Relaxed structures from a DFT study of F on O's site next to a vacancy of N in Si2N2O (Cmc21)

They can include metastable forms, forms that only their symmetry keeps from distorting, and reference structures, such as a clean host or a free molecule. Many lattices were held, and may come from another functional. Learned potentials proposed many of the starting structures, and made any amorphous part.

A supercell with the defect (1 F, 63 N, 31 O and 64 Si atoms, charge +1, net moment 1 μB), relaxed in HSE06:
159
Lattice="4.4423 8.2515 -9.7118 -4.4423 -8.2515 -9.7118 -13.327 -2.7505 0" pbc="T T T"
N -1.957 -0.647 -18.692
Si -11.768 -3.563 -17.009
Si -7.314 -0.856 -16.983
Si -10.458 -0.824 -16.996
Si -1.582 -0.819 -17.013
O -13.335 -3.901 -16.773
O -8.89 -1.159 -16.745
N -2.504 -2.065 -16.253
N -11.389 -2.063 -16.24
N -6.42 -2.122 -16.218
N -6.916 0.647 -16.233
N -1.94 0.682 -16.243
Si -10.57 -4.693 -14.575
Si -6.02 -1.994 -14.559
Si -11.757 -1.896 -14.569
Si -2.875 -1.935 -14.576
Si -7.293 0.783 -14.563
Si -1.578 0.82 -14.57
Si -10.443 0.85 -14.572
Si -6.83 -5.059 -14.444
F -8.944 -4.464 -14.326
O -4.455 -1.648 -14.327
O -8.863 1.119 -14.324
O -0.004 1.132 -14.317
N -10.878 -6.178 -13.806
N -6.302 -3.566 -13.78
N -11.353 -3.403 -13.801
N -2.508 -3.448 -13.818
N -10.847 -0.651 -13.809
N -6.944 -0.747 -13.806
N -1.959 -0.69 -13.821
N -6.376 2.036 -13.814
N -2.495 2.066 -13.815
Si -1.575 -0.831 -12.152
Si 1.595 4.716 -12.154
Si -10.503 -6.322 -12.134
Si -7.361 -6.209 -12.116
Si -11.754 -3.557 -12.126
Si -5.978 -3.568 -12.075
Si -2.85 -3.59 -12.138
Si -10.461 -0.803 -12.138
Si -7.317 -0.833 -12.13
Si -6.018 1.919 -12.138
Si -2.868 1.923 -12.145
Si -1.554 4.671 -12.142
O -8.907 -6.63 -11.987
O -13.323 -3.895 -11.921
O -8.891 -1.151 -11.894
O -4.443 1.626 -11.883
O 0.025 4.369 -11.926
O -4.417 -3.918 -11.833
N -15.247 -7.576 -11.389
N -11.375 -7.58 -11.368
N -10.837 -4.812 -11.377
N -6.372 -2.057 -11.375
N -2.488 -2.078 -11.399
N -11.384 -2.05 -11.382
N -10.816 0.716 -11.394
N -6.938 0.675 -11.385
N -1.948 0.676 -11.397
N -6.43 3.422 -11.386
N -2.473 3.427 -11.389
N 1.935 6.242 -11.408
N -6.947 -4.762 -11.32
Si -16.196 -10.166 -9.724
Si -14.891 -7.428 -9.712
Si -11.752 -7.439 -9.693
Si -6.021 -7.383 -9.729
Si -10.468 -4.675 -9.698
Si -7.322 -4.64 -9.651
Si -11.759 -1.911 -9.709
Si -6.003 -1.904 -9.697
Si -2.863 -1.935 -9.731
Si -10.454 0.844 -9.718
Si -7.311 0.834 -9.713
Si -1.57 0.825 -9.729
Si -6.028 3.584 -9.722
Si -2.881 3.573 -9.729
Si -1.576 6.308 -9.695
Si 1.57 6.35 -9.725
O -13.321 -7.11 -9.455
O -4.444 -7.086 -9.505
O -4.429 -1.594 -9.471
O -8.881 1.154 -9.466
O -0.004 1.163 -9.471
O -4.453 3.901 -9.498
O -0.005 6.633 -9.457
O -8.899 -4.343 -9.442
N -15.275 -8.932 -8.956
N -10.828 -6.19 -8.951
N -11.389 -3.427 -8.959
N -2.494 -3.436 -8.963
N -10.834 -0.667 -8.965
N -6.927 -0.666 -8.951
N -1.918 -0.701 -8.997
N -6.388 2.077 -8.955
N -2.516 2.06 -8.977
N -6.943 4.829 -8.963
N 1.953 4.841 -8.969
N -11.38 -8.95 -8.942
N -6.938 -6.16 -8.943
N -6.388 -3.403 -8.929
N -1.968 4.798 -8.934
Si -10.45 -6.35 -7.278
Si -7.308 -6.326 -7.272
Si -11.737 -3.591 -7.284
Si -6.01 -3.569 -7.263
Si -2.869 -3.582 -7.29
Si -1.548 -0.872 -7.338
Si -10.452 -0.821 -7.297
Si -7.307 -0.824 -7.284
Si -6.016 1.92 -7.288
Si -2.87 1.896 -7.314
Si -1.585 4.639 -7.265
Si 1.568 4.677 -7.298
O -8.877 -6.659 -7.037
O -13.31 -3.918 -7.038
O -4.438 -3.895 -7.031
O -8.88 -1.135 -7.05
O -4.44 1.605 -7.029
O -0.005 4.34 -7.043
N -1.911 0.652 -6.617
N -15.266 -7.564 -6.53
N -10.825 -4.84 -6.528
N -6.935 -4.816 -6.522
N -11.352 -2.081 -6.537
N -6.389 -2.061 -6.517
N -2.493 -2.064 -6.547
N -10.841 0.68 -6.537
N -6.931 0.682 -6.523
N -6.397 3.439 -6.533
N -2.45 3.35 -6.457
Si -1.46 0.843 -4.99
Si -10.447 -4.704 -4.856
Si -7.308 -4.674 -4.85
Si -11.677 -1.94 -4.862
Si -2.872 -1.88 -4.882
Si -10.46 0.824 -4.867
Si -7.329 0.81 -4.859
Si -6.016 -1.92 -4.849
O -8.881 -4.364 -4.608
O -4.442 -1.59 -4.62
O -8.891 1.158 -4.629
O 0.067 1.158 -4.613
N -11.362 -3.451 -4.106
N -6.385 -3.429 -4.098
N -2.443 -3.368 -4.109
N -10.788 -0.69 -4.103
N -6.936 -0.68 -4.088
N -2.004 -0.554 -4.136
Si -1.603 -0.749 -2.458
Si -11.766 -3.573 -2.439
Si -10.434 -0.834 -2.426
Si -7.301 -0.841 -2.413
O -13.359 -3.833 -2.243
O -8.869 -1.165 -2.168
N -11.371 -2.071 -1.681
N -6.379 -2.082 -1.659
N -1.965 0.773 -1.715
